Relaxed point defects in Ag2CdSiTe2Se2 (C2)

Each is one defect in a periodic cell, named by the atoms that it adds and removes. Nearby atoms may have rearranged, and its site needn't be the most stable one. Unless it was free, the lattice is the bulk crystal's, which may come from another functional.

One interstitial Cu atom (Ag12Cd6CuSe12Si6Te12, charge +1), relaxed in r2SCAN+rVV10:
49
Lattice="-4.2161 9.0667 -5.4836 4.2161 9.0667 5.4836 5.1084 0 -10.8671" pbc="T T T"
Se 1.447 10.504 -14.368
Ag 2.466 11.967 -12.49
Ag 2.534 5.77 -12.396
Te 0.542 7.808 -11.824
Cd 5.094 3.206 -10.865
Cu -1.35 8.518 -10.22
Te 2.977 10.853 -10.031
Te 2.923 4.743 -9.92
Ag 1.095 8.993 -9.297
Se 5.696 7.443 -8.893
Se -1.203 10.563 -8.906
Se 5.65 13.553 -8.86
Si 3.835 0.265 -8.191
Si 3.855 6.297 -8.154
Si 3.852 12.326 -8.168
Se 1.988 13.502 -7.528
Se 2.033 7.477 -7.422
Ag -0.099 5.94 -7.031
Ag 6.638 8.897 -6.975
Ag -0.017 11.901 -6.942
Te -2.049 7.826 -6.372
Te 4.746 4.787 -6.33
Te 4.722 10.823 -6.332
Cd 2.523 3.268 -5.513
Cd 2.609 15.042 -5.48
Cd 2.565 9.231 -5.421
Te 0.358 4.808 -4.573
Te 7.155 7.809 -4.512
Te 0.378 10.776 -4.504
Ag 5.178 5.949 -3.898
Ag -1.596 8.881 -3.883
Ag 5.202 11.866 -3.844
Se 3.091 7.489 -3.409
Se 3.128 13.466 -3.391
Si 1.192 0.267 -2.666
Si 1.268 6.288 -2.73
Si 1.274 12.309 -2.7
Se -0.567 7.443 -1.988
Se -0.531 13.529 -2.007
Se 6.217 10.455 -1.924
Ag 4.076 8.902 -1.472
Te 2.173 4.717 -0.955
Te 2.162 10.825 -0.852
Cd 0.011 9.2 -0.008
Cd 0.002 15.286 -0.01
Te 4.606 7.753 0.975
Ag 2.595 5.751 1.522
Ag 2.643 11.984 1.585
Se 3.594 10.524 3.502

One interstitial Cu atom (Ag12Cd6CuSe12Si6Te12, charge -1), loosely relaxed in r2SCAN+rVV10:
49
Lattice="-4.2161 9.0667 -5.4836 4.2161 9.0667 5.4836 5.1084 0 -10.8671" pbc="T T T"
Se 1.634 10.478 -14.361
Ag 2.151 5.976 -12.311
Ag 2.474 11.83 -12.32
Te 0.475 8.023 -11.921
Cd 5.042 9.18 -10.9
Te 3.022 4.788 -9.991
Te 2.872 10.693 -9.88
Ag 0.954 8.577 -9.38
Si 3.582 0.991 -9.175
Se -1.039 10.412 -8.896
Se 5.67 7.494 -8.836
Se 5.7 13.491 -8.839
Si 3.818 12.358 -8.225
Si 3.876 6.261 -8.124
Se 2.045 7.412 -7.368
Se 2.029 13.522 -7.41
Ag -0.072 11.924 -7.033
Ag -0.052 5.816 -6.915
Ag 6.502 8.824 -6.78
Te -2 7.769 -6.362
Te 4.758 4.723 -6.315
Te 4.553 10.894 -6.273
Cd 2.616 3.066 -5.459
Cd 2.787 15.388 -5.507
Cu 6.88 11.168 -5.386
Cd 2.517 9.111 -5.346
Te 0.464 4.678 -4.488
Te 0.406 10.802 -4.547
Te 7.242 7.643 -4.423
Ag -1.432 8.808 -3.881
Ag 5.174 5.816 -3.847
Ag 5.1 12.129 -3.58
Se 3.133 7.439 -3.358
Se 3.001 13.611 -3.397
Si 1.316 0.208 -2.723
Si 1.299 6.244 -2.675
Si 1.274 12.304 -2.692
Se -0.575 7.333 -1.953
Se 6.232 10.451 -1.951
Se -0.574 13.44 -1.972
Ag 4.133 8.908 -1.446
Te 2.133 10.777 -0.859
Te 2.267 4.803 -0.842
Cd 0.186 3.149 0.038
Cd 0.063 15.227 -0.028
Te 4.675 7.728 0.957
Ag 2.662 11.877 1.618
Ag 2.67 5.928 1.662
Se 3.68 10.42 3.508

One interstitial Cu atom (Ag12Cd6CuSe12Si6Te12, atomic moments summing to 0.6 μB), loosely relaxed in r2SCAN+rVV10:
49
Lattice="-4.2161 9.0667 -5.4836 4.2161 9.0667 5.4836 5.1084 0 -10.8671" pbc="T T T"
Se 1.474 10.68 -14.545
Ag 2.225 5.884 -12.435
Ag 2.463 11.738 -12.352
Te 0.937 8.283 -11.962
Cd 4.967 15.159 -10.863
Cd 4.829 9.085 -10.793
Te 2.936 4.883 -9.96
Te 2.747 10.772 -9.809
Ag 0.091 8.175 -9.268
Se 5.69 13.463 -8.905
Se 5.748 7.437 -8.846
Se -1.11 10.534 -8.821
Si 3.907 0.386 -8.306
Si 3.851 12.309 -8.159
Si 3.905 6.318 -8.09
Se 2.209 7.735 -7.572
Se 2.194 13.663 -7.341
Ag 0.105 6.312 -6.977
Ag 6.654 8.972 -6.959
Ag 0.023 12.137 -7.042
Te -2.256 7.832 -6.357
Te 4.778 4.732 -6.306
Te 4.767 10.886 -6.268
Cd 3.539 15.119 -5.521
Cd 2.601 3.139 -5.435
Cd 2.622 9.269 -5.385
Te 0.459 4.849 -4.677
Te 0.4 10.823 -4.623
Te 7.143 7.838 -4.499
Ag -1.543 8.993 -3.901
Ag 5.244 5.845 -3.831
Ag 5.247 12.055 -3.838
Se 3.147 7.473 -3.457
Cu 2.308 15.609 -3.237
Se 3.043 13.366 -3.106
Si 1.297 6.315 -2.766
Si 1.167 0.393 -2.709
Si 1.189 12.135 -2.596
Se -0.603 7.387 -2.071
Se 6.256 10.502 -1.994
Se -0.632 13.399 -2.003
Ag 4.155 8.918 -1.532
Te 2.204 4.856 -0.919
Te 1.97 10.541 -0.797
Cd -0.02 3.368 -0.112
Te 4.734 7.828 0.951
Ag 2.757 12.004 1.356
Ag 2.796 5.933 1.565
Se 3.569 10.657 3.437
